Relaxed structures from a DFT study of an adlayer of atomic Ir on Si-terminated IrSi(011) (axes b < a < c)

They can include metastable forms and reference structures, such as a clean host or a free molecule. Learned potentials proposed many of the starting structures, and made any amorphous part.

A slab (Ir60Si48), relaxed in rev-vdW-DF2 with the first 48 atoms held:
108
Lattice="13.176 0 0 -5.5698 11.9409 0 0 0 25" pbc="T T F"
Si 6.923 2.416 6
Si -0.296 2.818 6
Si 2.237 5.401 6
Si 8.194 5.803 6
Si -2.449 8.386 6
Si 3.507 8.788 6
Si 6.04 11.371 6
Si -1.179 11.774 6
Ir 0.398 0.6 6.788
Ir 4.62 2.107 6.788
Ir 8.888 3.585 6.788
Ir -0.066 5.092 6.788
Ir 4.201 6.571 6.788
Ir 8.423 8.078 6.788
Ir -0.485 9.556 6.788
Ir 3.737 11.063 6.788
Ir 6.696 0.194 7.05
Ir 10.963 1.672 7.05
Ir 2.009 3.179 7.05
Ir 6.277 4.657 7.05
Ir -2.677 6.164 7.05
Ir 1.59 7.643 7.05
Ir 5.812 9.15 7.05
Ir -3.096 10.628 7.05
Si 2.703 0.961 7.837
Si 8.66 1.364 7.837
Si 11.193 3.947 7.837
Si 3.973 4.349 7.837
Si 6.506 6.932 7.837
Si -0.713 7.334 7.837
Si 1.82 9.917 7.837
Si 7.777 10.319 7.837
Si 12.434 0.724 8.916
Si 5.215 1.126 8.916
Si 7.747 3.709 8.916
Si 0.528 4.111 8.916
Si 3.061 6.694 8.916
Si 9.018 7.096 8.916
Si -1.625 9.68 8.916
Si 4.331 10.082 8.916
Ir 10.131 0.415 9.704
Ir 1.222 1.894 9.704
Ir 5.444 3.401 9.704
Ir 9.712 4.879 9.704
Ir 0.758 6.386 9.704
Ir 5.025 7.864 9.704
Ir -3.929 9.371 9.704
Ir 0.339 10.849 9.704
Ir -1.335 2.994 9.943
Ir 2.405 8.95 9.936
Ir 3.335 0.025 9.966
Ir 7.512 1.484 10.002
Ir 2.822 4.455 9.963
Ir 7.105 5.971 9.966
Ir -1.868 7.476 9.951
Ir 6.643 10.473 9.989
Si 9.571 2.632 10.617
Si -1.171 5.302 10.68
Si 7.345 8.246 10.712
Si -4.485 11.575 10.712
Si 4.744 5.657 10.764
Si 0.128 8.617 10.786
Si 3.43 2.276 10.853
Si 2.538 11.222 10.878
Si 0.134 1.891 11.809
Si 5.957 2.291 11.792
Si 8.531 4.932 11.763
Si 1.352 5.388 11.791
Si -3.395 8.33 11.813
Si 5.103 11.288 11.783
Si 3.76 7.974 11.858
Si -0.745 11.046 11.878
Ir 6.178 4.586 12.363
Ir 5.793 8.925 12.414
Ir 10.956 1.746 12.462
Ir 8.258 2.671 12.529
Ir -2.597 6.034 12.531
Ir -0.594 4.039 12.592
Ir 1.57 7.756 12.641
Ir -3.104 10.701 12.579
Ir 7.879 7.011 12.677
Ir 7.364 11.593 12.671
Ir 2.028 3.145 12.844
Ir 3.288 10.163 12.847
Ir 6.777 0.223 12.931
Ir 4.111 1.195 12.88
Ir 3.568 5.747 12.889
Ir -0.989 8.862 12.861
Si 10.163 3.87 13.523
Si 0.968 9.907 13.559
Si 5.516 6.886 13.712
Si 1.801 0.892 13.756
Si 4.115 3.663 13.905
Ir 0.888 5.545 14.103
Ir 6.112 2.645 14.246
Ir -3.233 8.211 14.176
Ir 5.049 11.706 14.198
Si 8.579 0.976 14.33
Si -1.014 6.966 14.276
Ir 7.058 5.343 14.744
Ir 6.55 9.71 14.727
Si -4.357 10.265 14.655
Ir 0.238 2.96 14.894
Ir -0.001 0.368 15.143
Ir 11.03 2.119 15.105
Ir 8.597 3.249 15.143
Ir -1.533 4.783 15.051
Ir 7.741 7.641 15.218

A slab (Ir60Si48), relaxed in rev-vdW-DF2 with the first 48 atoms held:
108
Lattice="13.176 0 0 -5.5698 11.9409 0 0 0 25" pbc="T T F"
Si 6.923 2.416 6
Si -0.296 2.818 6
Si 2.237 5.401 6
Si 8.194 5.803 6
Si -2.449 8.386 6
Si 3.507 8.788 6
Si 6.04 11.371 6
Si -1.179 11.774 6
Ir 0.398 0.6 6.788
Ir 4.62 2.107 6.788
Ir 8.888 3.585 6.788
Ir -0.066 5.092 6.788
Ir 4.201 6.571 6.788
Ir 8.423 8.078 6.788
Ir -0.485 9.556 6.788
Ir 3.737 11.063 6.788
Ir 6.696 0.194 7.05
Ir 10.963 1.672 7.05
Ir 2.009 3.179 7.05
Ir 6.277 4.657 7.05
Ir -2.677 6.164 7.05
Ir 1.59 7.643 7.05
Ir 5.812 9.15 7.05
Ir -3.096 10.628 7.05
Si 2.703 0.961 7.837
Si 8.66 1.364 7.837
Si 11.193 3.947 7.837
Si 3.973 4.349 7.837
Si 6.506 6.932 7.837
Si -0.713 7.334 7.837
Si 1.82 9.917 7.837
Si 7.777 10.319 7.837
Si 12.434 0.724 8.916
Si 5.215 1.126 8.916
Si 7.747 3.709 8.916
Si 0.528 4.111 8.916
Si 3.061 6.694 8.916
Si 9.018 7.096 8.916
Si -1.625 9.68 8.916
Si 4.331 10.082 8.916
Ir 10.131 0.415 9.704
Ir 1.222 1.894 9.704
Ir 5.444 3.401 9.704
Ir 9.712 4.879 9.704
Ir 0.758 6.386 9.704
Ir 5.025 7.864 9.704
Ir -3.929 9.371 9.704
Ir 0.339 10.849 9.704
Ir 3.308 0.001 9.948
Ir 7.106 5.976 9.945
Ir -1.849 7.48 9.924
Ir 2.398 8.953 9.934
Ir 6.645 10.47 9.933
Ir 7.525 1.493 10.01
Ir -1.33 3.003 9.964
Ir 2.843 4.475 9.963
Si 9.587 2.618 10.643
Si -1.149 5.285 10.69
Si 4.778 5.655 10.741
Si 7.353 8.254 10.711
Si 3.472 2.253 10.835
Si 0.102 8.64 10.818
Si -4.526 11.556 10.821
Si 2.584 11.213 10.891
Si 0.145 1.969 11.836
Si 6.016 2.343 11.798
Si 8.542 4.927 11.754
Si 1.335 5.383 11.777
Si 3.83 8.043 11.815
Si -3.305 8.42 11.766
Si 5.124 11.337 11.826
Si -0.719 11.046 11.901
Ir 6.227 4.691 12.45
Ir -2.628 6.113 12.383
Ir 5.925 9.113 12.424
Ir 11.011 1.677 12.491
Ir 8.326 2.696 12.586
Ir 1.609 7.742 12.647
Ir 2.113 3.164 12.733
Ir -0.574 4.087 12.652
Ir 7.932 7.056 12.683
Ir -3.006 10.74 12.667
Ir 3.517 5.725 12.831
Ir 6.839 0.214 12.887
Ir 4.213 1.239 12.901
Ir 7.512 11.738 12.932
Ir -0.972 8.834 12.971
Ir 3.262 10.128 12.958
Si 1.848 0.943 13.538
Si 5.684 6.883 13.54
Si 10.29 3.871 13.57
Si 0.965 9.935 13.655
Si 4.133 3.688 13.902
Si 7.991 9.622 14.001
Ir 0.991 5.568 14.121
Ir -3.332 8.249 14.104
Si -1.038 6.777 14.195
Si 8.65 0.944 14.334
Ir 6.164 2.698 14.254
Ir 5.062 11.579 14.293
Ir 3.74 7.863 14.389
Ir 7.23 5.333 14.875
Ir 9.72 5.732 14.974
Ir 11 2.108 15.065
Ir 5.922 9.417 15.102
Ir 8.622 3.206 15.202
Ir -1.2 4.487 15.214
Ir 5.768 7.077 15.85

A slab (Ir60Si48), relaxed in rev-vdW-DF2 with the first 48 atoms held:
108
Lattice="13.176 0 0 -5.5698 11.9409 0 0 0 25" pbc="T T F"
Si 6.923 2.416 6
Si -0.296 2.818 6
Si 2.237 5.401 6
Si 8.194 5.803 6
Si -2.449 8.386 6
Si 3.507 8.788 6
Si 6.04 11.371 6
Si -1.179 11.774 6
Ir 0.398 0.6 6.788
Ir 4.62 2.107 6.788
Ir 8.888 3.585 6.788
Ir -0.066 5.092 6.788
Ir 4.201 6.571 6.788
Ir 8.423 8.078 6.788
Ir -0.485 9.556 6.788
Ir 3.737 11.063 6.788
Ir 6.696 0.194 7.05
Ir 10.963 1.672 7.05
Ir 2.009 3.179 7.05
Ir 6.277 4.657 7.05
Ir -2.677 6.164 7.05
Ir 1.59 7.643 7.05
Ir 5.812 9.15 7.05
Ir -3.096 10.628 7.05
Si 2.703 0.961 7.837
Si 8.66 1.364 7.837
Si 11.193 3.947 7.837
Si 3.973 4.349 7.837
Si 6.506 6.932 7.837
Si -0.713 7.334 7.837
Si 1.82 9.917 7.837
Si 7.777 10.319 7.837
Si 12.434 0.724 8.916
Si 5.215 1.126 8.916
Si 7.747 3.709 8.916
Si 0.528 4.111 8.916
Si 3.061 6.694 8.916
Si 9.018 7.096 8.916
Si -1.625 9.68 8.916
Si 4.331 10.082 8.916
Ir 10.131 0.415 9.704
Ir 1.222 1.894 9.704
Ir 5.444 3.401 9.704
Ir 9.712 4.879 9.704
Ir 0.758 6.386 9.704
Ir 5.025 7.864 9.704
Ir -3.929 9.371 9.704
Ir 0.339 10.849 9.704
Ir 2.419 8.966 9.949
Ir 7.528 1.501 10.004
Ir -1.333 3.001 9.953
Ir 2.856 4.476 9.954
Ir 7.106 5.993 9.97
Ir -1.822 7.512 9.953
Ir 6.652 10.45 9.956
Ir -2.279 11.935 9.953
Si 9.587 2.63 10.617
Si -1.153 5.291 10.661
Si 3.501 2.236 10.831
Si 4.775 5.666 10.784
Si 7.285 8.284 10.805
Si 0.152 8.627 10.822
Si 2.581 11.248 10.839
Si -4.555 11.564 10.91
Si 5.176 11.262 11.743
Si 0.204 1.99 11.846
Si 6.011 2.332 11.801
Si 8.536 4.912 11.775
Si 1.363 5.383 11.784
Si 3.884 8.008 11.808
Si -3.362 8.42 11.81
Si -0.794 11 11.813
Ir 11.006 1.598 12.41
Ir 6.231 4.64 12.419
Ir -2.656 6.103 12.358
Ir 8.358 2.647 12.571
Ir -0.654 4.074 12.644
Ir 1.579 7.67 12.595
Ir 2.206 3.27 12.672
Ir 7.895 7.058 12.722
Ir -3.032 10.724 12.726
Ir 6.844 0.241 12.82
Ir 5.938 9.2 12.758
Ir 3.22 10.134 12.824
Ir 3.583 5.738 12.913
Ir -1.125 8.657 12.862
Ir 4.211 1.216 12.967
Ir 7.586 11.914 13.145
Si 10.269 3.848 13.603
Si 4.25 3.659 13.832
Si 2.043 0.948 13.901
Si 7.995 9.712 13.935
Si 5.831 6.827 14.034
Ir 1.017 5.39 14.149
Si -0.973 6.651 14.12
Si 1.32 9.505 14.087
Ir 5.041 11.512 14.109
Si 8.67 0.824 14.229
Ir 3.86 7.982 14.211
Ir -3.436 8.259 14.202
Ir -0.537 10.806 14.184
Ir 6.267 2.664 14.298
Ir 0.429 2.558 14.528
Ir 7.3 5.152 14.755
Ir 11.195 1.912 14.954
Ir 9.692 5.771 14.956
Ir 8.786 2.991 15.228
Ir -1.248 4.514 15.279

A slab (Ir64Si48), relaxed in rev-vdW-DF2 with the first 48 atoms held:
112
Lattice="13.176 0 0 -5.5698 11.9409 0 0 0 25" pbc="T T F"
Si 6.923 2.416 6
Si -0.296 2.818 6
Si 2.237 5.401 6
Si 8.194 5.803 6
Si -2.449 8.386 6
Si 3.507 8.788 6
Si 6.04 11.371 6
Si -1.179 11.774 6
Ir 0.398 0.6 6.788
Ir 4.62 2.107 6.788
Ir 8.888 3.585 6.788
Ir -0.066 5.092 6.788
Ir 4.201 6.571 6.788
Ir 8.423 8.078 6.788
Ir -0.485 9.556 6.788
Ir 3.737 11.063 6.788
Ir 6.696 0.194 7.05
Ir 10.963 1.672 7.05
Ir 2.009 3.179 7.05
Ir 6.277 4.657 7.05
Ir -2.677 6.164 7.05
Ir 1.59 7.643 7.05
Ir 5.812 9.15 7.05
Ir -3.096 10.628 7.05
Si 2.703 0.961 7.837
Si 8.66 1.364 7.837
Si 11.193 3.947 7.837
Si 3.973 4.349 7.837
Si 6.506 6.932 7.837
Si -0.713 7.334 7.837
Si 1.82 9.917 7.837
Si 7.777 10.319 7.837
Si 12.434 0.724 8.916
Si 5.215 1.126 8.916
Si 7.747 3.709 8.916
Si 0.528 4.111 8.916
Si 3.061 6.694 8.916
Si 9.018 7.096 8.916
Si -1.625 9.68 8.916
Si 4.331 10.082 8.916
Ir 10.131 0.415 9.704
Ir 1.222 1.894 9.704
Ir 5.444 3.401 9.704
Ir 9.712 4.879 9.704
Ir 0.758 6.386 9.704
Ir 5.025 7.864 9.704
Ir -3.929 9.371 9.704
Ir 0.339 10.849 9.704
Ir -1.327 3.002 9.928
Ir 7.112 5.974 9.946
Ir -1.865 7.456 9.925
Ir 2.398 8.931 9.886
Ir 6.63 10.486 9.945
Ir 7.508 1.471 9.993
Ir 2.826 4.449 10.005
Ir -2.25 11.932 9.958
Si 9.534 2.638 10.588
Si -1.147 5.276 10.694
Si 4.795 5.642 10.687
Si 7.336 8.268 10.66
Si -4.488 11.579 10.7
Si 3.402 2.263 10.826
Si 0.067 8.638 10.772
Si 2.592 11.158 10.849
Si 5.888 2.197 11.764
Si 8.499 4.887 11.759
Si 1.353 5.251 11.773
Si 3.815 7.989 11.816
Si -3.333 8.319 11.789
Si 0.271 1.946 11.853
Si -0.863 10.945 11.906
Si 4.956 11.304 11.94
Ir 10.953 1.674 12.297
Ir 6.166 4.548 12.321
Ir -2.638 6.023 12.43
Ir 1.571 7.636 12.397
Ir 5.883 9.064 12.422
Ir 8.257 2.672 12.581
Ir -0.54 4.026 12.642
Ir 7.865 6.993 12.604
Ir -3.173 10.639 12.597
Ir 7.282 11.627 12.558
Ir 6.714 0.019 12.684
Ir 3.943 1.208 12.846
Ir 3.607 5.622 12.795
Ir -1.07 8.668 12.954
Ir 3.227 10.058 13.049
Si 10.272 3.737 13.517
Si 5.586 6.873 13.567
Si 0.915 9.751 13.608
Ir 1.645 2.722 13.745
Si 7.927 9.592 13.769
Si 3.893 3.429 14.01
Si 1.536 0.375 14.126
Ir 1.219 5.581 14.136
Ir 6.095 2.306 14.166
Si -0.902 6.619 14.202
Ir -3.459 8.113 14.201
Ir 10.261 0.119 14.468
Ir -0.747 1.733 14.48
Ir 3.33 7.707 14.483
Si 8.183 1.157 14.556
Ir 5.648 4.801 14.922
Ir 5.162 9.606 14.911
Ir 8.09 3.847 15.001
Ir 10.301 5.532 15.105
Ir -0.638 4.141 15.206
Ir 7.829 6.372 15.152
Ir 7.213 11.283 15.321
Ir 10.293 2.677 15.583
Ir 5.47 7.247 15.866
Ir 7.505 8.807 15.932

A slab (Ir64Si48), relaxed in rev-vdW-DF2 with the first 48 atoms held:
112
Lattice="13.176 0 0 -5.5698 11.9409 0 0 0 25" pbc="T T F"
Si 6.923 2.416 6
Si -0.296 2.818 6
Si 2.237 5.401 6
Si 8.194 5.803 6
Si -2.449 8.386 6
Si 3.507 8.788 6
Si 6.04 11.371 6
Si -1.179 11.774 6
Ir 0.398 0.6 6.788
Ir 4.62 2.107 6.788
Ir 8.888 3.585 6.788
Ir -0.066 5.092 6.788
Ir 4.201 6.571 6.788
Ir 8.423 8.078 6.788
Ir -0.485 9.556 6.788
Ir 3.737 11.063 6.788
Ir 6.696 0.194 7.05
Ir 10.963 1.672 7.05
Ir 2.009 3.179 7.05
Ir 6.277 4.657 7.05
Ir -2.677 6.164 7.05
Ir 1.59 7.643 7.05
Ir 5.812 9.15 7.05
Ir -3.096 10.628 7.05
Si 2.703 0.961 7.837
Si 8.66 1.364 7.837
Si 11.193 3.947 7.837
Si 3.973 4.349 7.837
Si 6.506 6.932 7.837
Si -0.713 7.334 7.837
Si 1.82 9.917 7.837
Si 7.777 10.319 7.837
Si 12.434 0.724 8.916
Si 5.215 1.126 8.916
Si 7.747 3.709 8.916
Si 0.528 4.111 8.916
Si 3.061 6.694 8.916
Si 9.018 7.096 8.916
Si -1.625 9.68 8.916
Si 4.331 10.082 8.916
Ir 10.131 0.415 9.704
Ir 1.222 1.894 9.704
Ir 5.444 3.401 9.704
Ir 9.712 4.879 9.704
Ir 0.758 6.386 9.704
Ir 5.025 7.864 9.704
Ir -3.929 9.371 9.704
Ir 0.339 10.849 9.704
Ir 7.125 5.988 9.939
Ir -1.867 7.471 9.916
Ir 2.406 8.943 9.89
Ir 3.327 0.017 9.977
Ir 7.526 1.488 10.013
Ir -1.341 2.993 9.977
Ir 2.827 4.456 9.988
Ir 6.644 10.497 9.973
Si 4.798 5.649 10.643
Si 9.543 2.627 10.682
Si -1.173 5.301 10.677
Si 7.348 8.265 10.68
Si -4.485 11.58 10.735
Si 0.066 8.645 10.758
Si 2.618 11.165 10.847
Si 3.426 2.264 10.871
Si 0.122 1.94 11.804
Si 5.982 2.303 11.813
Si 8.516 4.93 11.755
Si 1.304 5.307 11.803
Si 3.842 7.988 11.8
Si -3.329 8.364 11.797
Si -0.808 10.949 11.891
Si 5.005 11.326 11.909
Ir 6.149 4.664 12.337
Ir 1.56 7.684 12.387
Ir 5.911 9.073 12.446
Ir 10.903 1.729 12.526
Ir -2.599 6.102 12.456
Ir -0.589 4.057 12.595
Ir -3.131 10.675 12.628
Ir 7.295 11.662 12.636
Ir 6.745 0.018 12.669
Ir 8.241 2.751 12.653
Ir 3.561 5.699 12.725
Ir 7.909 7.022 12.66
Ir 4.153 1.161 12.896
Ir 2.057 3.14 12.861
Ir -1.066 8.711 12.943
Ir 3.247 10.007 13.015
Si 10.246 3.945 13.506
Si 5.606 6.861 13.53
Si 0.935 9.785 13.607
Si 1.961 0.742 13.827
Si 4.24 3.531 13.772
Si 7.975 9.666 13.805
Ir 1.295 5.737 14.205
Si -0.856 6.709 14.238
Ir -3.43 8.172 14.233
Ir -0.02 1.812 14.37
Ir 6.25 2.139 14.36
Ir 4.59 11.918 14.354
Ir 3.305 7.616 14.533
Si 8.365 1.302 14.784
Ir 5.206 9.503 14.941
Ir 5.893 4.698 14.984
Ir 8.312 3.814 15.127
Ir 10.641 2.455 15.226
Ir -0.417 4.197 15.177
Ir 10.451 5.536 15.2
Ir 7.964 6.359 15.191
Ir 6.975 11.329 15.28
Ir 5.525 7.132 15.812
Ir 7.512 8.812 15.911

A slab (Ir64Si48), relaxed in rev-vdW-DF2 with the first 48 atoms held:
112
Lattice="13.176 0 0 -5.5698 11.9409 0 0 0 25" pbc="T T F"
Si 6.923 2.416 6
Si -0.296 2.818 6
Si 2.237 5.401 6
Si 8.194 5.803 6
Si -2.449 8.386 6
Si 3.507 8.788 6
Si 6.04 11.371 6
Si -1.179 11.774 6
Ir 0.398 0.6 6.788
Ir 4.62 2.107 6.788
Ir 8.888 3.585 6.788
Ir -0.066 5.092 6.788
Ir 4.201 6.571 6.788
Ir 8.423 8.078 6.788
Ir -0.485 9.556 6.788
Ir 3.737 11.063 6.788
Ir 6.696 0.194 7.05
Ir 10.963 1.672 7.05
Ir 2.009 3.179 7.05
Ir 6.277 4.657 7.05
Ir -2.677 6.164 7.05
Ir 1.59 7.643 7.05
Ir 5.812 9.15 7.05
Ir -3.096 10.628 7.05
Si 2.703 0.961 7.837
Si 8.66 1.364 7.837
Si 11.193 3.947 7.837
Si 3.973 4.349 7.837
Si 6.506 6.932 7.837
Si -0.713 7.334 7.837
Si 1.82 9.917 7.837
Si 7.777 10.319 7.837
Si 12.434 0.724 8.916
Si 5.215 1.126 8.916
Si 7.747 3.709 8.916
Si 0.528 4.111 8.916
Si 3.061 6.694 8.916
Si 9.018 7.096 8.916
Si -1.625 9.68 8.916
Si 4.331 10.082 8.916
Ir 10.131 0.415 9.704
Ir 1.222 1.894 9.704
Ir 5.444 3.401 9.704
Ir 9.712 4.879 9.704
Ir 0.758 6.386 9.704
Ir 5.025 7.864 9.704
Ir -3.929 9.371 9.704
Ir 0.339 10.849 9.704
Ir 3.316 0.003 9.94
Ir -1.379 2.984 9.918
Ir 2.87 4.507 9.947
Ir -1.829 7.492 9.948
Ir 2.431 8.955 9.928
Ir 7.526 1.49 9.988
Ir 7.12 5.999 9.979
Ir 6.646 10.471 9.989
Si 9.51 2.679 10.676
Si 0.157 8.646 10.709
Si -4.569 11.629 10.749
Si 3.551 2.239 10.753
Si -1.143 5.222 10.752
Si 4.844 5.656 10.764
Si 7.225 8.264 10.863
Si 2.593 11.194 10.89
Si 0.007 1.978 11.8
Si 6.009 2.32 11.78
Si 8.549 4.949 11.832
Si 1.333 5.368 11.777
Si 3.92 8.045 11.763
Si -3.411 8.351 11.786
Si -0.788 10.947 11.811
Si 5.102 11.336 11.862
Ir 10.862 1.752 12.391
Ir 2.03 3.115 12.364
Ir -2.631 6.183 12.392
Ir 1.586 7.723 12.44
Ir -3.183 10.652 12.416
Ir 6.24 4.678 12.479
Ir 6.754 0.23 12.749
Ir 8.243 2.681 12.684
Ir 3.505 5.611 12.712
Ir -1.184 8.632 12.654
Ir 5.906 9.203 12.753
Ir 7.275 11.711 12.785
Ir 4.094 1.121 12.874
Ir -0.481 4.227 12.92
Ir 7.934 7.193 12.963
Ir 3.273 10.282 13.046
Si -0.23 6.533 13.636
Si 8.127 9.493 13.808
Si 9.064 0.564 13.889
Si 3.815 3.496 14.107
Si 5.867 6.659 14.052
Ir 3.889 7.886 14.107
Si 2.233 0.5 14.183
Ir 0.41 1.983 14.24
Ir 5.949 2.483 14.191
Ir -0.585 10.71 14.193
Ir 9.006 5.003 14.278
Si 1.347 9.409 14.276
Si 10.811 3.224 14.471
Ir 1.669 4.411 14.628
Ir -3.155 7.426 14.688
Ir 11.213 0.954 14.958
Ir -3.013 9.902 15.038
Ir -1.659 5.434 15.101
Ir 1.61 6.976 15.091
Ir 8.623 2.495 15.248
Ir 6.642 4.67 15.198
Ir 4.05 5.54 15.33
Ir -0.771 8.214 15.297
Ir -5.151 11.44 15.264

A slab (Ir64Si48), relaxed in rev-vdW-DF2 with the first 48 atoms held:
112
Lattice="13.176 0 0 -5.5698 11.9409 0 0 0 25" pbc="T T F"
Si 6.923 2.416 6
Si -0.296 2.818 6
Si 2.237 5.401 6
Si 8.194 5.803 6
Si -2.449 8.386 6
Si 3.507 8.788 6
Si 6.04 11.371 6
Si -1.179 11.774 6
Ir 0.398 0.6 6.788
Ir 4.62 2.107 6.788
Ir 8.888 3.585 6.788
Ir -0.066 5.092 6.788
Ir 4.201 6.571 6.788
Ir 8.423 8.078 6.788
Ir -0.485 9.556 6.788
Ir 3.737 11.063 6.788
Ir 6.696 0.194 7.05
Ir 10.963 1.672 7.05
Ir 2.009 3.179 7.05
Ir 6.277 4.657 7.05
Ir -2.677 6.164 7.05
Ir 1.59 7.643 7.05
Ir 5.812 9.15 7.05
Ir -3.096 10.628 7.05
Si 2.703 0.961 7.837
Si 8.66 1.364 7.837
Si 11.193 3.947 7.837
Si 3.973 4.349 7.837
Si 6.506 6.932 7.837
Si -0.713 7.334 7.837
Si 1.82 9.917 7.837
Si 7.777 10.319 7.837
Si 12.434 0.724 8.916
Si 5.215 1.126 8.916
Si 7.747 3.709 8.916
Si 0.528 4.111 8.916
Si 3.061 6.694 8.916
Si 9.018 7.096 8.916
Si -1.625 9.68 8.916
Si 4.331 10.082 8.916
Ir 10.131 0.415 9.704
Ir 1.222 1.894 9.704
Ir 5.444 3.401 9.704
Ir 9.712 4.879 9.704
Ir 0.758 6.386 9.704
Ir 5.025 7.864 9.704
Ir -3.929 9.371 9.704
Ir 0.339 10.849 9.704
Ir 7.532 1.511 9.948
Ir -1.375 2.983 9.934
Ir 7.115 5.956 9.916
Ir -1.839 7.487 9.947
Ir 2.417 8.944 9.944
Ir 6.65 10.461 9.921
Ir -2.277 11.934 9.926
Ir 2.832 4.478 9.98
Si 9.51 2.656 10.725
Si -1.169 5.239 10.741
Si 4.835 5.655 10.677
Si 2.64 11.199 10.746
Si -4.562 11.618 10.719
Si 3.476 2.238 10.84
Si 7.347 8.189 10.762
Si 0.131 8.627 10.753
Si 0.049 1.958 11.773
Si 5.938 2.384 11.807
Si 8.494 4.86 11.818
Si 1.266 5.31 11.784
Si 3.791 7.89 11.826
Si -3.449 8.353 11.843
Si -0.914 10.857 11.766
Si 5.062 11.342 11.822
Ir 6.585 0.124 12.317
Ir -2.744 6.092 12.344
Ir 5.761 9.102 12.306
Ir 10.906 1.683 12.418
Ir 6.191 4.699 12.39
Ir -3.171 10.67 12.422
Ir 1.503 7.652 12.456
Ir 3.51 5.614 12.639
Ir 8.151 2.596 12.683
Ir 2.004 3.189 12.655
Ir -1.239 8.582 12.713
Ir 7.284 11.561 12.695
Ir -0.652 4.131 12.849
Ir 3.203 10.25 12.941
Ir 4.111 1.354 13.04
Ir 7.894 7.248 12.998
Si 4.288 3.568 13.884
Si 8.723 0.444 14.032
Si 7.789 9.39 14.031
Ir 0.21 1.805 14.135
Si 10.627 3.442 14.148
Si -0.809 6.474 14.078
Si 1.189 9.641 14.066
Si 2.176 0.481 14.199
Ir 8.837 4.993 14.245
Ir 1.283 5.342 14.225
Ir -0.7 11.008 14.188
Si 5.982 6.365 14.279
Ir 4.258 8.029 14.269
Ir 6.487 1.324 14.593
Ir -2.967 7.371 14.602
Ir 5.531 10.311 14.575
Ir 10.868 0.989 15.007
Ir 6.34 4.026 14.999
Ir -3.203 9.969 14.98
Ir 3.825 5.572 15.228
Ir 1.836 7.622 15.183
Ir 8.665 2.562 15.296
Ir -0.669 8.577 15.306
Ir 7.722 11.436 15.335

A slab (Ir68Si48), relaxed in rev-vdW-DF2 with the first 48 atoms held:
116
Lattice="13.176 0 0 -5.5698 11.9409 0 0 0 25" pbc="T T F"
Si 6.923 2.416 6
Si -0.296 2.818 6
Si 2.237 5.401 6
Si 8.194 5.803 6
Si -2.449 8.386 6
Si 3.507 8.788 6
Si 6.04 11.371 6
Si -1.179 11.774 6
Ir 0.398 0.6 6.788
Ir 4.62 2.107 6.788
Ir 8.888 3.585 6.788
Ir -0.066 5.092 6.788
Ir 4.201 6.571 6.788
Ir 8.423 8.078 6.788
Ir -0.485 9.556 6.788
Ir 3.737 11.063 6.788
Ir 6.696 0.194 7.05
Ir 10.963 1.672 7.05
Ir 2.009 3.179 7.05
Ir 6.277 4.657 7.05
Ir -2.677 6.164 7.05
Ir 1.59 7.643 7.05
Ir 5.812 9.15 7.05
Ir -3.096 10.628 7.05
Si 2.703 0.961 7.837
Si 8.66 1.364 7.837
Si 11.193 3.947 7.837
Si 3.973 4.349 7.837
Si 6.506 6.932 7.837
Si -0.713 7.334 7.837
Si 1.82 9.917 7.837
Si 7.777 10.319 7.837
Si 12.434 0.724 8.916
Si 5.215 1.126 8.916
Si 7.747 3.709 8.916
Si 0.528 4.111 8.916
Si 3.061 6.694 8.916
Si 9.018 7.096 8.916
Si -1.625 9.68 8.916
Si 4.331 10.082 8.916
Ir 10.131 0.415 9.704
Ir 1.222 1.894 9.704
Ir 5.444 3.401 9.704
Ir 9.712 4.879 9.704
Ir 0.758 6.386 9.704
Ir 5.025 7.864 9.704
Ir -3.929 9.371 9.704
Ir 0.339 10.849 9.704
Ir 7.527 1.49 9.9
Ir 11.776 2.974 9.947
Ir 2.426 8.939 9.945
Ir 2.845 4.487 9.965
Ir 7.132 5.974 10.012
Ir -1.843 7.497 9.989
Ir 6.637 10.475 9.965
Ir -2.251 11.931 9.953
Si -1.186 5.252 10.714
Si 4.857 5.625 10.742
Si 7.295 8.272 10.712
Si 0.129 8.646 10.723
Si 2.644 11.204 10.73
Si -4.508 11.601 10.659
Si 3.539 2.241 10.761
Si 9.429 2.648 10.809
Si 0.021 1.957 11.778
Si 6.066 2.389 11.84
Si 1.284 5.309 11.776
Si 3.827 7.884 11.807
Si -3.417 8.364 11.814
Si -0.861 10.915 11.813
Si 5.025 11.296 11.775
Si 8.558 4.959 11.858
Ir 6.707 0.159 12.354
Ir 10.891 1.685 12.438
Ir 1.469 7.636 12.435
Ir 2.013 3.036 12.532
Ir 6.242 4.631 12.517
Ir 5.804 9.132 12.487
Ir 3.468 5.579 12.646
Ir -2.614 6.142 12.558
Ir -3.175 10.69 12.557
Ir 7.315 11.657 12.574
Ir 7.876 7.176 12.715
Ir -1.214 8.675 12.73
Ir -0.556 4.137 12.752
Ir 3.141 10.07 12.839
Ir 4.119 1.23 12.928
Ir 8.331 2.773 13.07
Si -0.32 6.441 13.639
Si 1.703 0.906 13.687
Si 10.362 3.97 13.663
Si 8.061 9.576 13.662
Si 4.168 3.477 13.756
Si 8.431 0.491 14.189
Ir 4.15 7.801 14.23
Si 1.335 9.42 14.234
Ir -0.542 10.858 14.215
Ir 5.064 11.485 14.191
Ir 6.294 1.441 14.604
Ir 8.215 5.19 14.558
Si 6.16 6.552 14.626
Ir 1.571 4.536 14.668
Ir -0.303 0.743 15.022
Ir 10.383 1.978 15.004
Ir -2.869 9.525 14.961
Ir 6.1 3.849 15.085
Ir -2.731 6.868 15.143
Ir 1.809 7.085 15.1
Ir 5.932 9.278 15.118
Ir 3.952 5.348 15.26
Ir 8.109 7.852 15.325
Ir -0.582 8.356 15.285
Ir -0.504 3.228 15.369
Ir 8.156 10.537 15.844
Ir 10.494 4.471 15.916
Ir -0.427 5.825 15.868
